Relaxed structures: Cu2ZnGeS4

Biaxial strain was applied to Cu2ZnGeS4 in the (100) plane. Positive strain is tensile. The atoms and the rest of the lattice relaxed, so that the only stress is the imposed one.

Cu2ZnGeS4 (I-4), +1% biaxial strain in the (100) plane, relaxed in HSE06:
{"group": "C2", "cell": {"a": 7.568, "b": 10.666, "c": 5.292, "beta": 134.36}, "sites": [["Cu", "2a", 0, 0.999, 0], ["Cu", "2b", 0, 0.7502, 0.5], ["Ge", "2b", 0, 0.2499, 0.5], ["S", "4c", 0.239, 0.1282, 0.4937], ["S", "4c", 0.2434, 0.3718, 0.9835], ["Zn", "2a", 0, 0.5009, 0]]}

Cu2ZnGeS4 (I-4), +1% biaxial strain in the (100) plane, relaxed in PBEsol:
{"group": "C2", "cell": {"a": 7.44, "b": 10.588, "c": 5.203, "beta": 134.36}, "sites": [["Cu", "2a", 0, 0.9993, 0], ["Cu", "2b", 0, 0.75, 0.5], ["Ge", "2b", 0, 0.25, 0.5], ["S", "4c", 0.2438, 0.1265, 0.4888], ["S", "4c", 0.2466, 0.8735, 0.0017], ["Zn", "2a", 0, 0.5007, 0]]}

Cu2ZnGeS4 (I-4), +1% biaxial strain in the (100) plane, relaxed in r2SCAN:
{"group": "C2", "cell": {"a": 7.498, "b": 10.632, "c": 5.244, "beta": 134.37}, "sites": [["Cu", "2a", 0, 0.9991, 0], ["Cu", "2b", 0, 0.7501, 0.5], ["Ge", "2b", 0, 0.2499, 0.5], ["S", "4c", 0.2417, 0.1272, 0.491], ["S", "4c", 0.2491, 0.3728, 0.9919], ["Zn", "2a", 0, 0.5008, 0]]}

Cu2ZnGeS4 (I-4), +1% biaxial strain in the (100) plane, relaxed in r2SCAN+rVV10:
{"group": "C2", "cell": {"a": 7.466, "b": 10.591, "c": 5.221, "beta": 134.36}, "sites": [["Cu", "2a", 0, 0.9991, 0], ["Cu", "2b", 0, 0.7501, 0.5], ["Ge", "2b", 0, 0.25, 0.5], ["S", "4c", 0.2421, 0.1271, 0.4908], ["S", "4c", 0.2497, 0.3729, 0.9928], ["Zn", "2a", 0, 0.5008, 0]]}

Cu2ZnGeS4 (I-4), +2% biaxial strain in the (100) plane, relaxed in HSE06:
{"group": "C2", "cell": {"a": 7.562, "b": 10.772, "c": 5.23, "beta": 133.74}, "sites": [["Cu", "2a", 0, 0.9981, 0], ["Cu", "2b", 0, 0.7504, 0.5], ["Ge", "2b", 0, 0.2498, 0.5], ["S", "4c", 0.2385, 0.1284, 0.4925], ["S", "4c", 0.2423, 0.3716, 0.9829], ["Zn", "2a", 0, 0.5017, 0]]}

Cu2ZnGeS4 (I-4), +2% biaxial strain in the (100) plane, relaxed in PBEsol:
{"group": "C2", "cell": {"a": 7.433, "b": 10.693, "c": 5.14, "beta": 133.72}, "sites": [["Cu", "2a", 0, 0.9986, 0], ["Cu", "2b", 0, 0.75, 0.5], ["Ge", "2b", 0, 0.25, 0.5], ["S", "4c", 0.2433, 0.1266, 0.4876], ["S", "4c", 0.2472, 0.8734, 0.0019], ["Zn", "2a", 0, 0.5013, 0]]}

Cu2ZnGeS4 (I-4), +2% biaxial strain in the (100) plane, relaxed in r2SCAN:
{"group": "C2", "cell": {"a": 7.492, "b": 10.737, "c": 5.182, "beta": 133.74}, "sites": [["Cu", "2a", 0, 0.9984, 0], ["Cu", "2b", 0, 0.7502, 0.5], ["Ge", "2b", 0, 0.2499, 0.5], ["S", "4c", 0.2413, 0.1274, 0.4898], ["S", "4c", 0.2484, 0.3726, 0.9916], ["Zn", "2a", 0, 0.5015, 0]]}

Cu2ZnGeS4 (I-4), +2% biaxial strain in the (100) plane, relaxed in r2SCAN+rVV10:
{"group": "C2", "cell": {"a": 7.459, "b": 10.696, "c": 5.157, "beta": 133.72}, "sites": [["Cu", "2a", 0, 0.9983, 0], ["Cu", "2b", 0, 0.7502, 0.5], ["Ge", "2b", 0, 0.2499, 0.5], ["S", "4c", 0.2416, 0.1273, 0.4895], ["S", "4c", 0.2489, 0.3728, 0.9925], ["Zn", "2a", 0, 0.5015, 0]]}

Cu2ZnGeS4 (I-4), +3% biaxial strain in the (100) plane, relaxed in HSE06:
{"group": "C2", "cell": {"a": 7.558, "b": 10.877, "c": 5.168, "beta": 133.11}, "sites": [["Cu", "2a", 0, 0.9973, 0], ["Cu", "2b", 0, 0.7506, 0.5], ["Ge", "2b", 0, 0.2497, 0.5], ["S", "4c", 0.238, 0.1286, 0.4914], ["S", "4c", 0.2414, 0.3714, 0.9823], ["Zn", "2a", 0, 0.5023, 0]]}

Cu2ZnGeS4 (I-4), +3% biaxial strain in the (100) plane, relaxed in PBEsol:
{"group": "C2", "cell": {"a": 7.427, "b": 10.798, "c": 5.076, "beta": 133.08}, "sites": [["Cu", "2a", 0, 0.998, 0], ["Cu", "2b", 0, 0.7501, 0.5], ["Ge", "2b", 0, 0.25, 0.5], ["S", "4c", 0.2428, 0.1267, 0.4864], ["S", "4c", 0.2477, 0.8733, 0.002], ["Zn", "2a", 0, 0.5019, 0]]}

Cu2ZnGeS4 (I-4), +3% biaxial strain in the (100) plane, relaxed in r2SCAN:
{"group": "C2", "cell": {"a": 7.488, "b": 10.842, "c": 5.119, "beta": 133.11}, "sites": [["Cu", "2a", 0, 0.9977, 0], ["Cu", "2b", 0, 0.7503, 0.5], ["Ge", "2b", 0, 0.2499, 0.5], ["S", "4c", 0.2408, 0.1275, 0.4887], ["S", "4c", 0.2477, 0.3725, 0.9913], ["Zn", "2a", 0, 0.502, 0]]}

Cu2ZnGeS4 (I-4), +3% biaxial strain in the (100) plane, relaxed in r2SCAN+rVV10:
{"group": "C2", "cell": {"a": 7.452, "b": 10.801, "c": 5.092, "beta": 133.08}, "sites": [["Cu", "2a", 0, 0.9976, 0], ["Cu", "2b", 0, 0.7502, 0.5], ["Ge", "2b", 0, 0.2499, 0.5], ["S", "4c", 0.2411, 0.1274, 0.4884], ["S", "4c", 0.2482, 0.3726, 0.9923], ["Zn", "2a", 0, 0.5022, 0]]}

Cu2ZnGeS4 (I-4), +3% biaxial strain in the (100) plane, other dimensions held, relaxed in HSE06:
{"group": "C2", "cell": {"a": 7.69, "b": 10.877, "c": 5.357, "beta": 134.15}, "sites": [["Cu", "2a", 0, 0.0012, 0], ["Cu", "2b", 0, 0.2497, 0.5], ["Ge", "2b", 0, 0.7502, 0.5], ["S", "4c", 0.2376, 0.8713, 0.9805], ["S", "4c", 0.2405, 0.6287, 0.5016], ["Zn", "2a", 0, 0.499, 0]]}

Cu2ZnGeS4 (I-4), +3% biaxial strain in the (100) plane, other dimensions held, relaxed in PBEsol:
{"group": "C2", "cell": {"a": 7.561, "b": 10.798, "c": 5.267, "beta": 134.15}, "sites": [["Cu", "2a", 0, 0.0009, 0], ["Cu", "2b", 0, 0.2499, 0.5], ["Ge", "2b", 0, 0.75, 0.5], ["S", "4c", 0.2428, 0.8732, 0.9972], ["S", "4c", 0.2476, 0.1268, 0.4916], ["Zn", "2a", 0, 0.4992, 0]]}

Cu2ZnGeS4 (I-4), +3% biaxial strain in the (100) plane, other dimensions held, relaxed in r2SCAN:
{"group": "C2", "cell": {"a": 7.619, "b": 10.842, "c": 5.307, "beta": 134.15}, "sites": [["Cu", "2a", 0, 0.001, 0], ["Cu", "2b", 0, 0.2499, 0.5], ["Ge", "2b", 0, 0.7501, 0.5], ["S", "4c", 0.2406, 0.8724, 0.99], ["S", "4c", 0.2474, 0.6276, 0.5055], ["Zn", "2a", 0, 0.4991, 0]]}

Cu2ZnGeS4 (I-4), +3% biaxial strain in the (100) plane, other dimensions held, relaxed in r2SCAN+rVV10:
{"group": "C2", "cell": {"a": 7.587, "b": 10.801, "c": 5.285, "beta": 134.15}, "sites": [["Cu", "2a", 0, 0.0011, 0], ["Cu", "2b", 0, 0.2499, 0.5], ["Ge", "2b", 0, 0.7501, 0.5], ["S", "4c", 0.241, 0.8725, 0.9911], ["S", "4c", 0.2481, 0.6274, 0.5058], ["Zn", "2a", 0, 0.4991, 0]]}
